Relaxed structures: Fd-3m Lu2Sn2O7(110) on Pnma GeS(001)

1 cell of Lu2Sn2O7(110) on 2 of GeS(001), with [1-10] along [010]; the film is strained by +2.7% and −0.5% in the plane and −0.5% along its normal. The learned potential PET-MAD placed the film on the substrate, for up to three pairs of terminations. DFT then relaxed up to 6 Å on each side of the interface, with the rest of the substrate held and the rest of the film rigid, and the same atoms of each slab alone.

The interface (40 Ge, 20 Lu, 70 O, 40 S and 20 Sn atoms), relaxed in r2SCAN+rVV10:
190
Lattice="7.2042 0 0 0 10.5188 0 0 0 56" pbc="T T F"
Ge 2.708 0.469 6.956
Ge 6.31 0.469 6.956
S 0.908 1.477 8.226
S 4.51 1.477 8.226
S 2.705 8.924 8.24
S 6.307 8.924 8.24
Ge 0.899 3.919 8.714
Ge 4.501 3.919 8.714
Ge 0.903 9.251 9.835
Ge 4.505 9.251 9.835
S 2.7 3.632 10.293
S 6.302 3.632 10.293
S 0.902 6.888 10.418
S 4.505 6.888 10.418
Ge 2.708 1.262 11.022
Ge 6.31 1.262 11.022
Ge 2.705 6.58 12.01
Ge 6.307 6.58 12.01
S 0.909 1.608 12.609
S 4.511 1.608 12.609
S 2.702 8.924 12.717
S 6.304 8.924 12.717
Ge 0.9 3.96 13.266
Ge 4.503 3.96 13.266
Ge 0.9 9.219 14.313
Ge 4.503 9.219 14.313
S 2.702 3.664 14.861
S 6.304 3.664 14.861
S 0.9 6.854 14.922
S 4.503 6.854 14.922
Ge 2.702 1.299 15.471
Ge 6.304 1.299 15.471
Ge 2.702 6.559 16.517
Ge 6.304 6.559 16.517
S 0.9 1.595 17.066
S 4.503 1.595 17.066
S 2.702 8.924 17.127
S 6.304 8.924 17.127
Ge 0.9 3.96 17.675
Ge 4.503 3.96 17.675
Ge 0.9 9.219 18.722
Ge 4.503 9.219 18.722
S 2.702 3.664 19.271
S 6.304 3.664 19.271
S 0.9 6.854 19.331
S 4.503 6.854 19.331
Ge 2.702 1.299 19.88
Ge 6.304 1.299 19.88
Ge 2.702 6.559 20.927
Ge 6.304 6.559 20.927
S 0.9 1.595 21.475
S 4.503 1.595 21.475
S 2.702 8.924 21.536
S 6.304 8.924 21.536
Ge 0.9 3.96 22.085
Ge 4.503 3.96 22.085
Ge 0.9 9.219 23.131
Ge 4.503 9.219 23.131
S 2.682 3.683 23.703
S 6.286 3.681 23.692
S 0.975 6.851 23.74
S 4.581 6.848 23.754
Ge 6.215 1.345 24.352
Ge 2.606 1.355 24.394
Ge 2.787 6.502 25.328
Ge 6.401 6.501 25.333
S 0.753 1.605 25.976
S 4.407 1.597 25.968
S 2.923 8.882 25.972
S 6.545 8.884 26.009
Ge 0.626 3.832 26.984
Ge 4.178 3.833 26.951
Ge 4.748 9.205 27.543
Ge 1.187 9.195 27.568
S 4.934 6.784 28.176
S 1.348 6.772 28.275
S 2.363 3.15 28.402
S 5.875 3.153 28.501
Ge 6.771 7.365 29.745
Ge 3.279 7.165 29.8
Sn 5.434 4.186 30.73
O 3.579 5.482 30.686
O 6.861 5.748 30.704
Lu 1.942 3.75 30.988
O 3.93 2.875 31.277
O 7.041 3.003 31.32
O 1.841 1.605 31.937
O 5.45 0.451 32.369
Sn 3.699 1.342 32.58
Sn 7.168 1.415 32.572
O 1.745 7.775 32.621
O 5.346 4.847 32.663
O 1.769 4.942 32.769
Lu 3.544 6.454 32.826
Lu 7.168 6.459 32.829
O 5.356 7.597 32.886
O 3.403 10.352 33.911
O 0.229 10.449 33.972
O 3.698 2.557 34.207
O 7.078 2.596 34.222
Sn 1.778 9.11 34.207
Lu 5.376 9.092 34.328
Sn 5.37 3.861 34.408
Lu 1.762 4.038 34.66
O 3.315 7.875 34.742
O 3.824 5.185 34.766
O 6.91 5.201 34.76
O 0.21 7.911 34.751
O 1.796 10.148 36.126
Lu 0.02 1.222 36.216
O 5.369 2.931 36.203
O 5.387 10.499 36.208
Lu 3.583 1.271 36.271
O 1.786 2.58 36.312
O 1.771 5.602 36.262
Sn 3.589 6.575 36.254
Sn 7.161 6.582 36.252
O 5.373 7.529 36.271
O 3.819 5.248 37.783
O 6.945 5.247 37.78
O 0.218 7.877 37.779
O 3.342 7.876 37.781
Lu 1.78 3.931 38.018
Sn 5.382 3.931 38.019
Sn 1.781 9.192 38.019
Lu 5.381 9.191 38.02
O 3.816 2.618 38.256
O 6.945 2.617 38.258
O 0.221 10.508 38.258
O 3.343 10.506 38.258
O 5.382 0.373 39.819
Sn 3.581 1.303 39.821
Sn 7.183 1.303 39.822
O 1.781 2.231 39.824
O 5.382 4.86 39.821
O 1.778 5.245 39.822
Lu 3.582 6.558 39.82
Lu 7.183 6.563 39.821
O 5.383 7.878 39.82
O 1.779 8.261 39.82
O 3.82 2.618 41.383
O 6.944 2.617 41.385
O 0.217 10.507 41.387
O 3.343 10.506 41.384
Lu 1.779 3.932 41.624
Sn 5.383 3.933 41.623
Sn 1.78 9.19 41.623
Lu 5.382 9.191 41.622
O 3.823 5.249 41.862
O 6.945 5.247 41.861
O 0.213 7.877 41.86
O 3.343 7.876 41.861
Lu 3.562 1.224 43.439
Lu 7.201 1.222 43.438
O 1.78 2.574 43.368
O 5.381 2.91 43.429
O 1.779 5.637 43.37
Sn 3.597 6.591 43.408
Sn 7.167 6.591 43.407
O 5.382 7.527 43.399
O 1.78 10.105 43.53
O 5.38 10.479 43.486
O 3.829 5.187 44.868
O 6.934 5.188 44.866
Lu 1.781 4.055 44.98
O 0.23 7.88 44.95
O 3.329 7.881 44.953
Sn 5.383 3.873 45.19
Lu 5.383 9.12 45.41
O 3.733 2.595 45.501
O 7.029 2.594 45.501
Sn 1.78 9.096 45.483
O 0.232 10.43 45.734
O 3.328 10.431 45.734
O 5.382 4.873 46.906
O 1.777 4.984 46.877
O 5.382 7.648 46.923
Lu 3.57 6.484 46.985
Lu 7.191 6.487 46.985
Sn 3.662 1.381 47.125
Sn 7.101 1.381 47.126
O 1.779 7.852 47.144
O 5.381 0.374 47.245
O 1.78 1.761 47.657
O 3.918 2.741 48.609
O 6.848 2.744 48.609
Lu 1.778 3.955 48.653
Sn 5.381 4.2 48.766
O 3.66 5.304 48.97
O 7.103 5.306 48.973

The strained slab of Fd-3m Lu2Sn2O7(110) alone (20 Lu, 70 O and 20 Sn atoms), relaxed in r2SCAN+rVV10:
110
Lattice="7.2042 0 0 0 10.5188 0 0 0 32" pbc="T T F"
O 3.626 5.321 6.936
O 7.119 5.321 6.937
Sn 5.372 4.221 7.094
Lu 1.77 3.953 7.241
O 3.896 2.776 7.28
O 6.849 2.776 7.28
O 1.77 1.805 8.212
O 5.373 0.405 8.624
Sn 3.649 1.395 8.745
Sn 7.097 1.395 8.745
O 1.77 7.803 8.735
Lu 3.561 6.471 8.897
Lu 7.184 6.471 8.897
O 5.372 4.879 8.95
O 1.771 4.981 8.998
O 5.372 7.624 8.974
O 0.213 10.42 10.102
O 3.328 10.42 10.102
O 3.71 2.601 10.368
O 7.034 2.601 10.367
Sn 1.77 9.099 10.366
Lu 5.373 9.115 10.446
Sn 5.373 3.881 10.663
Lu 1.771 4.057 10.873
O 0.207 7.897 10.89
O 3.333 7.897 10.89
O 3.813 5.194 10.965
O 6.933 5.194 10.963
O 1.771 10.146 12.302
Lu 3.55 1.235 12.42
Lu 7.196 1.234 12.421
O 5.372 2.899 12.406
Sn 3.588 6.598 12.424
Sn 7.157 6.598 12.422
O 5.372 7.542 12.445
O 5.373 10.497 12.364
O 1.77 2.581 12.482
O 1.771 5.626 12.459
O 3.81 5.257 13.962
O 6.935 5.256 13.959
O 0.208 7.886 13.958
O 3.332 7.885 13.961
Lu 1.77 3.941 14.198
Sn 5.372 3.94 14.198
Sn 1.771 9.201 14.199
Lu 5.372 9.201 14.2
O 3.806 2.627 14.435
O 6.935 2.626 14.437
O 0.211 10.517 14.437
O 3.334 10.516 14.437
O 5.372 0.382 15.998
Sn 3.572 1.312 16
Sn 7.174 1.312 16.001
O 1.771 2.24 16.003
O 5.372 4.87 16
O 1.769 5.254 16.002
Lu 3.572 6.567 15.999
Lu 7.173 6.572 16
O 5.373 7.887 15.999
O 1.77 8.271 16
O 3.81 2.627 17.562
O 6.934 2.626 17.565
O 0.208 10.517 17.566
O 3.333 10.515 17.563
Lu 1.77 3.941 17.803
Sn 5.373 3.942 17.803
Sn 1.77 9.2 17.802
Lu 5.372 9.2 17.802
O 3.813 5.258 18.041
O 6.936 5.256 18.041
O 0.204 7.886 18.039
O 3.333 7.886 18.041
O 1.77 2.583 19.547
O 1.77 5.647 19.549
Lu 3.552 1.233 19.618
Lu 7.191 1.231 19.618
O 5.372 2.919 19.608
Sn 3.587 6.6 19.587
Sn 7.157 6.6 19.586
O 5.372 7.536 19.578
O 1.77 10.114 19.709
O 5.371 10.489 19.666
O 3.82 5.197 21.047
O 6.924 5.197 21.046
O 0.221 7.89 21.13
O 3.32 7.89 21.132
Lu 1.771 4.065 21.159
Sn 5.373 3.882 21.369
Lu 5.373 9.129 21.589
O 3.724 2.604 21.68
O 7.019 2.603 21.68
Sn 1.77 9.105 21.662
O 0.223 10.439 21.913
O 3.318 10.44 21.913
O 5.372 4.882 23.086
O 1.767 4.993 23.056
O 5.372 7.657 23.102
Lu 3.56 6.494 23.164
Lu 7.182 6.496 23.164
Sn 3.653 1.39 23.305
Sn 7.091 1.39 23.305
O 1.77 7.861 23.323
O 5.372 0.384 23.424
O 1.77 1.77 23.836
O 3.908 2.75 24.788
O 6.838 2.753 24.789
Lu 1.768 3.965 24.832
Sn 5.372 4.21 24.945
O 3.651 5.314 25.15
O 7.093 5.316 25.152
